Relaxed structures from a DFT study of Sc substituting for Al at the Σ11 (113)[1-10] symmetric tilt grain boundary in L12 Al3Sc

They can include metastable forms and reference structures, such as a clean host or a free molecule. Learned potentials proposed many of the starting structures, and made any amorphous part.

A periodic cell (Al131Sc45), relaxed in r2SCAN with the first 24 atoms held:
176
Lattice="11.5587 0 0 -2.8897 9.5839 0 0 0 27.6791" pbc="T T T"
Al 4.335 4.705 0
Al 10.114 4.705 0
Sc 1.445 4.833 0
Sc 7.224 4.833 0
Al 0.033 9.565 0
Al 2.856 9.565 0
Al 5.812 9.565 0
Al 8.636 9.565 0
Al -0.01 2.573 1.354
Al 2.9 2.573 1.354
Al 5.769 2.573 1.354
Al 8.679 2.573 1.354
Al 1.445 7.404 1.386
Al 7.224 7.404 1.386
Sc -1.445 7.397 1.471
Sc 4.335 7.397 1.471
Sc -1.445 7.397 26.208
Sc 4.335 7.397 26.208
Al -0.01 2.573 26.325
Al 2.9 2.573 26.325
Al 5.769 2.573 26.325
Al 8.679 2.573 26.325
Al 1.445 7.404 26.293
Al 7.224 7.404 26.293
Al 2.882 5.191 2.55
Sc 4.333 0.412 2.611
Sc 10.114 0.412 2.611
Al 1.445 0.466 2.557
Al 7.224 0.467 2.555
Al 0.007 5.189 2.55
Al 5.788 5.191 2.55
Al 8.663 5.19 2.551
Al 4.335 3.05 3.804
Al 10.114 3.049 3.809
Sc 1.444 3.05 3.83
Sc 7.226 3.05 3.83
Al 0.003 7.846 3.85
Al 2.886 7.846 3.849
Al 5.784 7.846 3.849
Al 8.666 7.847 3.851
Sc -1.444 5.66 5.034
Sc 4.335 5.661 5.029
Al 0.003 0.878 5.064
Al 2.886 0.875 5.064
Al 5.782 0.876 5.063
Al 8.666 0.878 5.065
Al 1.447 5.667 5.053
Al 7.223 5.668 5.052
Al -0.003 3.495 6.299
Al 2.887 3.497 6.29
Al 5.781 3.497 6.29
Al 8.675 3.495 6.299
Al -1.445 8.279 6.306
Sc 1.441 8.282 6.298
Al 4.336 8.273 6.321
Sc 7.228 8.287 6.299
Sc 1.445 1.321 7.531
Al 4.334 1.297 7.518
Sc 7.224 1.326 7.528
Al 10.114 1.319 7.531
Al -0.003 6.097 7.523
Al 2.892 6.094 7.545
Al 5.777 6.096 7.545
Al 8.671 6.098 7.522
Al 1.447 3.926 8.795
Sc 4.331 3.862 8.763
Al 7.22 3.933 8.791
Sc 10.116 3.937 8.8
Al -0.004 8.723 8.763
Al 2.879 8.723 8.779
Al 5.791 8.727 8.78
Al 8.672 8.728 8.764
Al 0.001 1.744 9.987
Al 2.88 1.736 9.993
Al 5.784 1.747 9.99
Al 8.673 1.756 9.986
Al -1.444 6.541 10.031
Sc 1.369 6.538 10.011
Sc 7.301 6.54 10.009
Sc 4.335 6.536 10.113
Sc -1.447 9.169 11.232
Al -0.005 4.385 11.306
Al 2.843 4.377 11.29
Al 5.826 4.383 11.294
Al 8.677 4.393 11.31
Al 1.451 9.114 11.284
Al 7.219 9.118 11.277
Sc 4.337 9.25 11.279
Sc 4.335 2.174 12.373
Sc 10.116 2.171 12.379
Al 1.443 2.183 12.452
Al 7.23 2.221 12.47
Al -0.016 7.012 12.512
Al 2.862 7.014 12.521
Al 5.806 7.018 12.52
Al 8.685 7.013 12.511
Al 4.333 4.886 13.83
Al 0.038 0.019 13.863
Al 2.848 0.021 13.859
Al 5.799 0.039 13.864
Al 8.647 0.036 13.867
Sc 1.431 4.745 13.867
Sc 7.238 4.761 13.873
Al -1.445 4.879 13.862
Al 1.44 2.177 15.227
Al 7.219 2.19 15.237
Al -0.016 7.019 15.213
Al 2.896 7.01 15.205
Al 5.769 7.013 15.205
Al 8.684 7.022 15.213
Sc 4.328 2.195 15.32
Sc 10.109 2.199 15.324
Al 0.006 4.397 16.41
Al 2.882 4.398 16.406
Al 5.782 4.399 16.407
Al 8.66 4.401 16.413
Al 1.442 9.124 16.405
Al 7.223 9.126 16.406
Sc -1.446 9.182 16.477
Sc 4.332 9.18 16.466
Al -0.001 1.747 17.705
Al 2.886 1.748 17.703
Al 5.78 1.749 17.702
Al 8.662 1.747 17.706
Al -1.446 6.541 17.662
Sc 1.445 6.541 17.684
Al 4.333 6.54 17.659
Sc 7.221 6.543 17.683
Al 1.443 3.925 18.901
Sc 4.332 3.931 18.895
Al 7.222 3.924 18.9
Sc 10.113 3.929 18.892
Al 0.002 8.714 18.919
Al 2.885 8.716 18.915
Al 5.779 8.716 18.915
Al 8.664 8.715 18.919
Sc 1.445 1.31 20.153
Al 4.334 1.318 20.163
Sc 7.222 1.31 20.154
Al 10.112 1.317 20.161
Al -0.003 6.096 20.153
Al 2.889 6.096 20.154
Al 5.776 6.096 20.153
Al 8.67 6.097 20.154
Al -0.003 3.494 21.382
Al 2.89 3.494 21.383
Al 5.777 3.495 21.382
Al 8.67 3.494 21.382
Al -1.446 8.274 21.372
Sc 1.444 8.281 21.379
Al 4.333 8.274 21.372
Sc 7.222 8.28 21.379
Al 0.002 0.876 22.616
Al 2.887 0.876 22.616
Al 5.782 0.875 22.616
Al 8.666 0.875 22.616
Sc -1.445 5.661 22.646
Al 1.444 5.666 22.634
Sc 4.333 5.661 22.645
Al 7.224 5.667 22.635
Sc 1.444 3.049 23.848
Sc 7.224 3.048 23.848
Al 0.002 7.845 23.829
Al 2.887 7.845 23.83
Al 5.782 7.845 23.83
Al 8.666 7.844 23.83
Al 4.334 3.05 23.874
Al 10.114 3.049 23.873
Sc 4.335 0.412 25.065
Sc 10.114 0.411 25.066
Al 1.445 0.468 25.125
Al 7.224 0.467 25.126
Al 0.008 5.189 25.128
Al 2.881 5.19 25.13
Al 5.787 5.189 25.129
Al 8.66 5.19 25.129

A periodic cell (Al131Sc45), relaxed in r2SCAN with the first 24 atoms held:
176
Lattice="11.5587 0 0 -2.8897 9.5839 0 0 0 27.6791" pbc="T T T"
Al 4.335 4.705 0
Al 10.114 4.705 0
Sc 1.445 4.833 0
Sc 7.224 4.833 0
Al 0.033 9.565 0
Al 2.856 9.565 0
Al 5.812 9.565 0
Al 8.636 9.565 0
Al -0.01 2.573 1.354
Al 2.9 2.573 1.354
Al 5.769 2.573 1.354
Al 8.679 2.573 1.354
Al 1.445 7.404 1.386
Al 7.224 7.404 1.386
Sc -1.445 7.397 1.471
Sc 4.335 7.397 1.471
Sc -1.445 7.397 26.208
Sc 4.335 7.397 26.208
Al -0.01 2.573 26.325
Al 2.9 2.573 26.325
Al 5.769 2.573 26.325
Al 8.679 2.573 26.325
Al 1.445 7.404 26.293
Al 7.224 7.404 26.293
Sc 4.328 0.412 2.611
Sc 10.111 0.413 2.61
Al 1.441 0.466 2.555
Al 7.221 0.467 2.553
Al 0.005 5.191 2.55
Al 2.879 5.191 2.551
Al 5.784 5.19 2.553
Al 8.658 5.191 2.553
Sc 1.438 3.049 3.83
Sc 7.217 3.05 3.838
Al 4.326 3.05 3.803
Al 10.108 3.053 3.804
Al -0.003 7.846 3.849
Al 2.881 7.844 3.846
Al 5.78 7.844 3.849
Al 8.662 7.846 3.849
Al 8.669 0.876 5.048
Sc -1.451 5.666 5.037
Al 1.438 5.671 5.045
Sc 4.331 5.658 5.04
Al 7.22 5.674 5.047
Al -0.003 0.876 5.062
Al 2.878 0.879 5.063
Al 5.771 0.873 5.053
Al -0.012 3.499 6.3
Al 2.873 3.494 6.291
Al 5.769 3.495 6.313
Al 8.67 3.505 6.298
Al -1.455 8.279 6.31
Sc 1.433 8.282 6.297
Al 4.326 8.267 6.303
Sc 7.216 8.288 6.305
Sc 1.425 1.313 7.528
Al 4.318 1.329 7.506
Sc 7.249 1.3 7.475
Al 10.113 1.323 7.526
Al -0.017 6.105 7.533
Al 2.87 6.119 7.523
Al 5.773 6.112 7.529
Al 8.656 6.102 7.532
Al 1.41 3.929 8.783
Al 7.211 3.938 8.774
Sc 10.101 3.942 8.797
Sc 4.278 3.992 8.765
Al 0.002 8.731 8.779
Al 2.897 8.699 8.768
Al 5.769 8.726 8.777
Al 8.661 8.72 8.773
Al -0.021 1.749 9.991
Sc 5.736 1.749 10.021
Al 8.661 1.743 9.982
Al 2.834 1.783 10.003
Al -1.457 6.546 10.031
Sc 1.43 6.537 10.009
Al 4.322 6.544 10.038
Sc 7.213 6.558 10.01
Sc -1.461 9.174 11.23
Al -0.019 4.4 11.292
Al 2.855 4.4 11.278
Al 5.759 4.411 11.3
Al 8.636 4.398 11.29
Al 1.441 9.111 11.329
Sc 4.358 9.127 11.273
Al 7.224 9.128 11.294
Al 1.379 2.188 12.448
Sc 10.074 2.197 12.387
Sc 4.243 2.209 12.454
Al 7.184 2.182 12.503
Al -0.014 7.011 12.493
Al 2.883 7.007 12.511
Al 5.777 6.991 12.507
Al 8.676 7.017 12.498
Sc 1.45 4.749 13.847
Al 0.028 0.02 13.853
Al 2.849 0.003 13.863
Al 5.807 0.002 13.865
Al 8.641 0.014 13.864
Sc 7.239 4.767 13.87
Al -1.439 4.885 13.859
Al 4.343 4.895 13.869
Al 1.484 2.175 15.219
Al 7.252 2.185 15.245
Al 0.005 7.011 15.201
Al 2.911 7.003 15.218
Al 5.779 7.018 15.21
Al 8.69 7.015 15.206
Sc 4.371 2.182 15.341
Sc 10.146 2.196 15.325
Al 0.028 4.395 16.404
Al 2.896 4.391 16.41
Al 5.804 4.398 16.414
Al 8.678 4.397 16.407
Al 1.46 9.115 16.419
Al 7.238 9.125 16.414
Sc -1.432 9.174 16.466
Sc 4.345 9.171 16.478
Al 0.02 1.743 17.704
Al 2.9 1.74 17.705
Al 5.798 1.741 17.711
Al 8.686 1.739 17.705
Al -1.431 6.539 17.662
Sc 1.457 6.534 17.689
Al 4.348 6.536 17.666
Sc 7.237 6.54 17.685
Al 1.458 3.92 18.902
Sc 4.347 3.925 18.893
Al 7.238 3.922 18.901
Sc 10.128 3.927 18.887
Al 0.011 8.709 18.919
Al 2.897 8.71 18.922
Al 5.793 8.709 18.921
Al 8.677 8.711 18.919
Sc 1.457 1.307 20.154
Al 4.346 1.313 20.164
Sc 7.236 1.306 20.154
Al 10.126 1.313 20.159
Al 0.009 6.093 20.153
Al 2.901 6.093 20.155
Al 5.789 6.093 20.154
Al 8.682 6.095 20.152
Al 0.007 3.492 21.381
Al 2.9 3.491 21.383
Al 5.787 3.491 21.382
Al 8.68 3.492 21.381
Al -1.437 8.271 21.372
Sc 1.452 8.277 21.382
Al 4.343 8.271 21.375
Sc 7.232 8.277 21.382
Al 0.01 0.873 22.616
Al 2.894 0.874 22.617
Al 5.79 0.872 22.617
Al 8.673 0.874 22.617
Sc -1.438 5.659 22.644
Al 1.452 5.665 22.636
Sc 4.341 5.658 22.645
Al 7.231 5.665 22.635
Sc 1.449 3.047 23.848
Sc 7.229 3.047 23.848
Al 0.007 7.843 23.831
Al 2.891 7.842 23.831
Al 5.786 7.844 23.831
Al 8.671 7.842 23.83
Al 4.339 3.047 23.873
Al 10.118 3.049 23.874
Sc 4.338 0.41 25.066
Sc 10.117 0.411 25.065
Al 1.448 0.466 25.125
Al 7.227 0.466 25.125
Al 0.011 5.188 25.128
Al 2.884 5.189 25.129
Al 5.79 5.188 25.128
Al 8.663 5.19 25.128

A slab (Al131Sc45), relaxed in r2SCAN with the first 24 atoms held:
176
Lattice="11.5587 0 0 -2.8897 9.5839 0 0 0 39.16" pbc="T T F"
Sc -1.445 7.403 18.724
Sc 4.334 7.403 18.724
Al -0.007 2.579 18.839
Al 2.896 2.579 18.839
Al 5.773 2.579 18.839
Al 8.675 2.579 18.839
Al 1.444 7.412 18.81
Al 7.224 7.412 18.81
Al 4.334 4.71 20.189
Al 10.114 4.71 20.189
Sc 1.444 4.84 20.193
Sc 7.224 4.84 20.193
Al 0.034 9.574 20.193
Al 2.855 9.574 20.193
Al 5.814 9.574 20.193
Al 8.635 9.574 20.193
Al -0.008 2.581 21.546
Al 2.897 2.581 21.546
Al 5.772 2.581 21.546
Al 8.677 2.581 21.546
Al 1.444 7.412 21.581
Al 7.224 7.412 21.581
Sc -1.445 7.401 21.663
Sc 4.334 7.401 21.663
Sc -2.775 9.38 6.211
Al 8.675 0.028 6.508
Sc 1.429 4.74 6.503
Sc 7.215 4.738 6.503
Al -1.446 4.96 6.536
Al 4.331 5.015 6.541
Al 0.149 9.567 6.516
Al 5.778 0.005 6.571
Al 1.438 2.099 7.62
Al 7.232 2.135 7.641
Al -0.024 7.023 7.568
Al 2.857 7.019 7.615
Al 5.815 7.033 7.598
Sc 10.126 2.225 7.658
Sc 4.352 2.278 7.65
Al 8.663 6.924 7.739
Al -0.01 4.367 8.94
Al 2.878 4.375 8.929
Al 5.772 4.384 8.937
Al 8.677 4.364 8.941
Al 7.246 9.14 8.882
Al 1.462 9.165 8.945
Sc -1.431 9.132 8.994
Sc 4.343 9.126 9.017
Al 2.889 1.77 10.149
Al 5.789 1.764 10.149
Al 4.327 6.524 10.137
Al 8.677 1.746 10.16
Al 0.012 1.757 10.155
Al -1.445 6.514 10.155
Sc 1.435 6.537 10.201
Sc 7.214 6.521 10.232
Al 1.443 3.93 11.428
Sc 4.336 3.934 11.415
Al 7.228 3.927 11.434
Sc 10.116 3.922 11.425
Al -0.002 8.713 11.425
Al 2.895 8.707 11.427
Al 5.786 8.714 11.426
Al 8.664 8.715 11.418
Sc 1.446 1.317 12.644
Al 4.333 1.318 12.646
Sc 7.223 1.319 12.644
Al 10.115 1.315 12.651
Al -0.003 6.099 12.665
Al 2.893 6.1 12.663
Al 5.773 6.099 12.672
Al 8.674 6.097 12.668
Al -0.002 3.493 13.896
Al 2.892 3.494 13.892
Al 5.776 3.493 13.896
Al 8.672 3.493 13.897
Al -1.445 8.283 13.889
Sc 1.444 8.288 13.882
Al 4.335 8.285 13.892
Sc 7.225 8.288 13.885
Al 0.003 0.883 15.121
Al 2.887 0.883 15.12
Al 5.781 0.883 15.121
Al 8.666 0.883 15.121
Al 1.446 5.67 15.141
Al 7.224 5.67 15.144
Sc -1.444 5.665 15.162
Sc 4.334 5.662 15.165
Al 0.002 7.851 16.341
Al 2.887 7.852 16.341
Al 5.781 7.851 16.342
Al 8.666 7.851 16.342
Sc 1.445 3.053 16.357
Al 4.334 3.051 16.386
Sc 7.224 3.052 16.36
Al 10.114 3.052 16.386
Sc 4.334 0.419 17.576
Sc 10.113 0.418 17.576
Al 1.445 0.471 17.634
Al 7.224 0.471 17.634
Al 0.009 5.196 17.641
Al 2.88 5.196 17.642
Al 5.788 5.196 17.641
Al 8.659 5.196 17.642
Al 0.009 5.197 22.746
Al 2.88 5.197 22.745
Al 5.789 5.197 22.746
Al 8.659 5.197 22.745
Sc 4.335 0.419 22.807
Sc 10.114 0.419 22.807
Al 1.445 0.47 22.754
Al 7.224 0.469 22.754
Sc 1.445 3.051 24.02
Al 4.335 3.053 24.006
Sc 7.224 3.051 24.02
Al 10.114 3.052 24.006
Al 2.888 7.853 24.05
Al 8.667 7.854 24.05
Al 0.001 7.854 24.05
Al 5.78 7.854 24.05
Sc -1.445 5.667 25.231
Al 1.445 5.673 25.229
Sc 4.334 5.667 25.232
Al 7.224 5.673 25.228
Al 0.004 0.879 25.263
Al 2.886 0.879 25.263
Al 5.783 0.879 25.263
Al 8.665 0.879 25.263
Al 0.005 3.493 26.489
Al 2.885 3.492 26.49
Al 5.784 3.493 26.489
Al 8.664 3.492 26.49
Al -1.445 8.278 26.522
Sc 1.445 8.29 26.511
Al 4.335 8.278 26.522
Sc 7.224 8.29 26.511
Sc 1.445 1.317 27.739
Al 4.334 1.318 27.718
Sc 7.224 1.317 27.739
Al 10.114 1.318 27.719
Al 0.007 6.088 27.718
Al 2.883 6.088 27.717
Al 5.787 6.088 27.718
Al 8.662 6.088 27.717
Sc 4.334 3.907 28.937
Sc 10.113 3.907 28.937
Al 1.444 3.901 29.03
Al 7.224 3.901 29.03
Al 0.012 8.729 29.002
Al 2.877 8.729 29.003
Al 5.791 8.729 29.002
Al 8.656 8.729 29.003
Al -0.001 1.752 30.217
Al 2.889 1.752 30.219
Al 5.779 1.752 30.217
Al 8.668 1.752 30.219
Al -1.445 6.54 30.157
Sc 1.445 6.508 30.167
Al 4.334 6.54 30.157
Sc 7.224 6.508 30.168
Al -0.025 4.379 31.531
Al 2.914 4.379 31.531
Al 5.754 4.379 31.531
Al 8.693 4.379 31.531
Sc -1.445 9.215 31.492
Sc 4.334 9.215 31.492
Al 1.444 9.073 31.6
Al 7.224 9.073 31.6
Al 1.445 2.369 32.603
Al 7.224 2.369 32.603
Al -0.083 6.943 32.562
Al 2.972 6.942 32.561
Al 5.695 6.942 32.563
Al 8.752 6.942 32.561
Sc 4.334 2.116 32.658
Sc 10.113 2.116 32.658

A slab (Al131Sc45), relaxed in r2SCAN with the first 24 atoms held:
176
Lattice="11.5587 0 0 -2.8897 9.5839 0 0 0 39.16" pbc="T T F"
Sc -1.445 7.403 18.724
Sc 4.334 7.403 18.724
Al -0.007 2.579 18.839
Al 2.896 2.579 18.839
Al 5.773 2.579 18.839
Al 8.675 2.579 18.839
Al 1.444 7.412 18.81
Al 7.224 7.412 18.81
Al 4.334 4.71 20.189
Al 10.114 4.71 20.189
Sc 1.444 4.84 20.193
Sc 7.224 4.84 20.193
Al 0.034 9.574 20.193
Al 2.855 9.574 20.193
Al 5.814 9.574 20.193
Al 8.635 9.574 20.193
Al -0.008 2.581 21.546
Al 2.897 2.581 21.546
Al 5.772 2.581 21.546
Al 8.677 2.581 21.546
Al 1.444 7.412 21.581
Al 7.224 7.412 21.581
Sc -1.445 7.401 21.663
Sc 4.334 7.401 21.663
Sc 1.445 4.728 6.496
Sc 7.225 4.728 6.497
Al -1.444 4.983 6.55
Al 4.335 4.983 6.55
Al 0.081 9.555 6.59
Al 2.809 9.556 6.59
Al 5.86 9.555 6.591
Al 8.588 9.556 6.59
Al 1.445 2.104 7.559
Al 7.224 2.104 7.56
Al 0.026 6.991 7.623
Al 2.865 6.991 7.622
Al 5.805 6.991 7.623
Al 8.644 6.991 7.622
Sc 4.335 2.244 7.659
Sc 10.114 2.244 7.659
Al -0.001 4.364 8.936
Al 2.891 4.364 8.937
Al 5.779 4.364 8.936
Al 8.67 4.364 8.937
Sc -1.444 9.121 8.988
Sc 4.335 9.121 8.988
Al 1.445 9.154 8.992
Al 7.224 9.154 8.992
Al 2.878 1.758 10.15
Al 8.657 1.758 10.15
Al -1.445 6.513 10.123
Al 4.335 6.512 10.123
Al 0.012 1.758 10.151
Al 5.792 1.758 10.151
Sc 1.445 6.519 10.216
Sc 7.224 6.519 10.216
Al 1.445 3.927 11.433
Sc 4.335 3.928 11.42
Al 7.225 3.927 11.433
Sc 10.114 3.928 11.42
Al -0.005 8.705 11.429
Al 2.897 8.705 11.428
Al 5.774 8.705 11.429
Al 8.676 8.705 11.428
Sc 1.445 1.318 12.645
Al 4.335 1.312 12.64
Sc 7.224 1.318 12.645
Al 10.114 1.312 12.64
Al -0.005 6.098 12.666
Al 2.896 6.099 12.666
Al 5.774 6.098 12.666
Al 8.675 6.099 12.666
Al -0.004 3.491 13.894
Al 2.894 3.491 13.894
Al 5.776 3.491 13.894
Al 8.673 3.491 13.894
Al -1.445 8.283 13.896
Sc 1.445 8.287 13.885
Al 4.334 8.283 13.896
Sc 7.224 8.287 13.885
Al 0.002 0.883 15.119
Al 2.887 0.882 15.119
Al 5.781 0.883 15.119
Al 8.666 0.883 15.119
Al 1.445 5.669 15.141
Al 7.224 5.669 15.141
Sc -1.444 5.663 15.163
Sc 4.335 5.663 15.163
Al 0.002 7.85 16.343
Al 5.781 7.85 16.343
Al 8.666 7.85 16.343
Al 2.887 7.85 16.342
Sc 1.445 3.052 16.358
Al 4.335 3.052 16.385
Sc 7.224 3.052 16.358
Al 10.114 3.052 16.385
Sc 4.334 0.418 17.575
Sc 10.113 0.419 17.576
Al 1.445 0.47 17.634
Al 7.224 0.47 17.634
Al 0.01 5.196 17.64
Al 2.879 5.197 17.641
Al 5.79 5.197 17.64
Al 8.659 5.197 17.641
Al 0.009 5.196 22.747
Al 2.881 5.196 22.745
Al 5.787 5.195 22.743
Al 8.661 5.195 22.743
Sc 4.335 0.421 22.809
Sc 10.115 0.419 22.803
Al 1.446 0.472 22.753
Al 7.224 0.471 22.754
Al 10.113 3.05 24.009
Sc 1.447 3.054 24.025
Al 4.334 3.052 24.013
Sc 7.221 3.052 24.024
Al 5.777 7.856 24.043
Al 8.67 7.852 24.044
Al 0.002 7.855 24.051
Al 2.888 7.854 24.051
Sc -1.44 5.663 25.232
Al 1.447 5.671 25.241
Sc 4.331 5.666 25.226
Al 7.224 5.673 25.215
Al 0.005 0.881 25.259
Al 2.888 0.882 25.269
Al 5.782 0.88 25.268
Al 8.661 0.881 25.258
Al 0.009 3.491 26.494
Al 2.887 3.497 26.507
Al 5.772 3.497 26.507
Al 8.661 3.491 26.492
Al -1.437 8.275 26.515
Sc 1.446 8.293 26.514
Al 4.329 8.282 26.513
Sc 7.225 8.284 26.489
Sc 1.449 1.316 27.745
Al 4.329 1.324 27.743
Sc 7.212 1.329 27.744
Al 10.112 1.316 27.709
Al 0.017 6.087 27.735
Al 2.882 6.086 27.736
Al 5.788 6.082 27.69
Al 8.669 6.079 27.694
Sc 10.118 3.897 28.933
Al 5.777 8.742 28.944
Al 8.681 8.721 28.948
Al 1.443 3.894 29.05
Sc 4.325 3.924 28.99
Al 0.012 8.706 29.012
Al 2.864 8.734 29.007
Al 7.205 3.905 29.099
Al -1.456 6.518 30.128
Al 4.385 6.582 30.081
Sc 7.243 6.556 30.083
Al -0.009 1.73 30.227
Al 8.664 1.753 30.203
Sc 1.449 6.489 30.23
Al 2.879 1.713 30.252
Al 5.767 1.795 30.275
Al 7.227 9.132 31.362
Sc 4.339 9.198 31.427
Al 8.674 4.345 31.474
Sc -1.467 9.131 31.49
Al -0.028 4.312 31.565
Al 2.847 4.27 31.609
Al 1.45 8.976 31.659
Sc 5.756 4.714 32.037
Al 3.291 6.771 32.541
Al 1.368 2.246 32.632
Al 7.181 2.295 32.581
Al -0.252 6.819 32.565
Al 8.529 6.853 32.622
Sc 4.28 1.988 32.734
Sc 10.055 2.048 32.677
Al 5.946 7.446 32.939

A slab (Al131Sc45), relaxed in r2SCAN with the first 24 atoms held:
176
Lattice="11.5587 0 0 -2.8897 9.5839 0 0 0 39.16" pbc="T T F"
Sc -1.445 7.403 18.724
Sc 4.334 7.403 18.724
Al -0.007 2.579 18.839
Al 2.896 2.579 18.839
Al 5.773 2.579 18.839
Al 8.675 2.579 18.839
Al 1.444 7.412 18.81
Al 7.224 7.412 18.81
Al 4.334 4.71 20.189
Al 10.114 4.71 20.189
Sc 1.444 4.84 20.193
Sc 7.224 4.84 20.193
Al 0.034 9.574 20.193
Al 2.855 9.574 20.193
Al 5.814 9.574 20.193
Al 8.635 9.574 20.193
Al -0.008 2.581 21.546
Al 2.897 2.581 21.546
Al 5.772 2.581 21.546
Al 8.677 2.581 21.546
Al 1.444 7.412 21.581
Al 7.224 7.412 21.581
Sc -1.445 7.401 21.663
Sc 4.334 7.401 21.663
Sc 1.445 4.728 6.496
Sc 7.225 4.728 6.496
Al -1.444 4.983 6.55
Al 4.336 4.983 6.55
Al 0.082 9.555 6.59
Al 2.809 9.557 6.59
Al 5.861 9.555 6.59
Al 8.588 9.557 6.589
Al 1.445 2.104 7.559
Al 7.224 2.104 7.559
Al 0.026 6.991 7.623
Al 2.865 6.991 7.622
Al 5.805 6.992 7.623
Al 8.644 6.991 7.622
Sc 4.335 2.244 7.658
Sc 10.114 2.244 7.659
Al 0 4.364 8.935
Al 2.891 4.364 8.937
Al 5.779 4.364 8.935
Al 8.67 4.364 8.937
Sc -1.444 9.121 8.988
Sc 4.335 9.121 8.988
Al 1.445 9.154 8.992
Al 7.225 9.154 8.992
Al 2.878 1.758 10.149
Al 8.657 1.758 10.149
Al -1.444 6.513 10.123
Al 4.335 6.513 10.123
Al 0.013 1.759 10.15
Al 5.792 1.759 10.15
Sc 1.445 6.519 10.216
Sc 7.225 6.519 10.216
Al 1.445 3.928 11.433
Sc 4.335 3.928 11.42
Al 7.225 3.928 11.433
Sc 10.114 3.928 11.419
Al -0.005 8.705 11.429
Al 2.897 8.705 11.428
Al 5.774 8.705 11.429
Al 8.676 8.705 11.428
Sc 1.445 1.318 12.645
Al 4.335 1.313 12.64
Sc 7.224 1.318 12.644
Al 10.114 1.313 12.64
Al -0.005 6.099 12.665
Al 2.896 6.099 12.666
Al 5.774 6.099 12.666
Al 8.676 6.099 12.666
Al -0.004 3.491 13.894
Al 2.894 3.491 13.894
Al 5.776 3.492 13.894
Al 8.673 3.491 13.894
Al -1.445 8.283 13.896
Sc 1.445 8.287 13.885
Al 4.335 8.283 13.896
Sc 7.224 8.287 13.885
Al 0.002 0.883 15.119
Al 2.887 0.883 15.119
Al 5.781 0.883 15.119
Al 8.667 0.883 15.119
Al 1.445 5.669 15.141
Al 7.225 5.669 15.141
Sc -1.444 5.663 15.163
Sc 4.335 5.663 15.163
Al 0.002 7.85 16.343
Al 2.887 7.85 16.343
Al 8.666 7.85 16.342
Al 5.782 7.85 16.343
Sc 1.445 3.052 16.357
Al 4.335 3.052 16.386
Sc 7.224 3.052 16.358
Al 10.114 3.052 16.385
Sc 4.334 0.418 17.575
Sc 10.113 0.419 17.575
Al 1.445 0.471 17.634
Al 7.224 0.47 17.634
Al 0.009 5.195 17.64
Al 2.88 5.196 17.641
Al 5.789 5.196 17.641
Al 8.659 5.196 17.641
Al 0.01 5.197 22.746
Al 2.88 5.2 22.749
Al 5.789 5.198 22.749
Al 8.659 5.197 22.747
Sc 4.334 0.422 22.807
Sc 10.115 0.419 22.805
Al 1.445 0.47 22.756
Al 7.224 0.471 22.753
Sc 1.447 3.055 24.021
Al 4.335 3.057 24.011
Sc 7.224 3.054 24.022
Al 10.115 3.051 24.006
Al 0.003 7.855 24.048
Al 2.887 7.854 24.049
Al 5.783 7.853 24.049
Al 8.666 7.854 24.048
Sc -1.444 5.666 25.226
Al 1.45 5.673 25.244
Sc 4.335 5.674 25.239
Al 7.221 5.673 25.245
Al 0.003 0.881 25.261
Al 2.89 0.883 25.264
Al 5.781 0.884 25.266
Al 8.668 0.882 25.263
Al 0.002 3.49 26.487
Al 2.886 3.505 26.497
Al 5.784 3.505 26.499
Al 8.672 3.49 26.488
Al -1.443 8.283 26.507
Sc 1.451 8.289 26.507
Al 4.335 8.284 26.529
Sc 7.219 8.291 26.509
Sc 1.447 1.325 27.73
Al 4.339 1.302 27.729
Sc 7.225 1.329 27.73
Al 10.111 1.311 27.734
Al 0.008 6.086 27.705
Al 8.666 6.085 27.703
Al 2.913 6.107 27.776
Al 5.755 6.108 27.775
Sc 10.117 3.912 28.941
Al 1.448 3.901 29.029
Sc 4.336 3.877 28.956
Al 7.225 3.902 29.026
Al 0.006 8.734 28.975
Al 2.909 8.723 29.036
Al 5.762 8.723 29.036
Al 8.669 8.732 28.975
Sc 7.312 6.502 30.143
Al 0.004 1.743 30.212
Al 2.883 1.74 30.225
Al 5.798 1.746 30.234
Al 8.664 1.749 30.223
Al -1.444 6.52 30.213
Sc 1.356 6.499 30.15
Sc 4.331 6.543 30.553
Al -0.034 4.346 31.548
Al 8.726 4.372 31.545
Al 1.45 9.078 31.486
Al 7.227 9.082 31.47
Sc -1.444 9.183 31.454
Al 2.84 4.341 31.56
Al 5.823 4.367 31.56
Sc 4.341 9.313 31.692
Al 1.443 2.32 32.611
Sc 4.351 2.071 32.668
Sc 10.107 2.054 32.667
Al 7.237 2.434 32.652
Al -0.076 6.909 32.694
Al 8.738 6.928 32.694
Al 2.627 6.955 32.803
Al 6.043 6.972 32.798
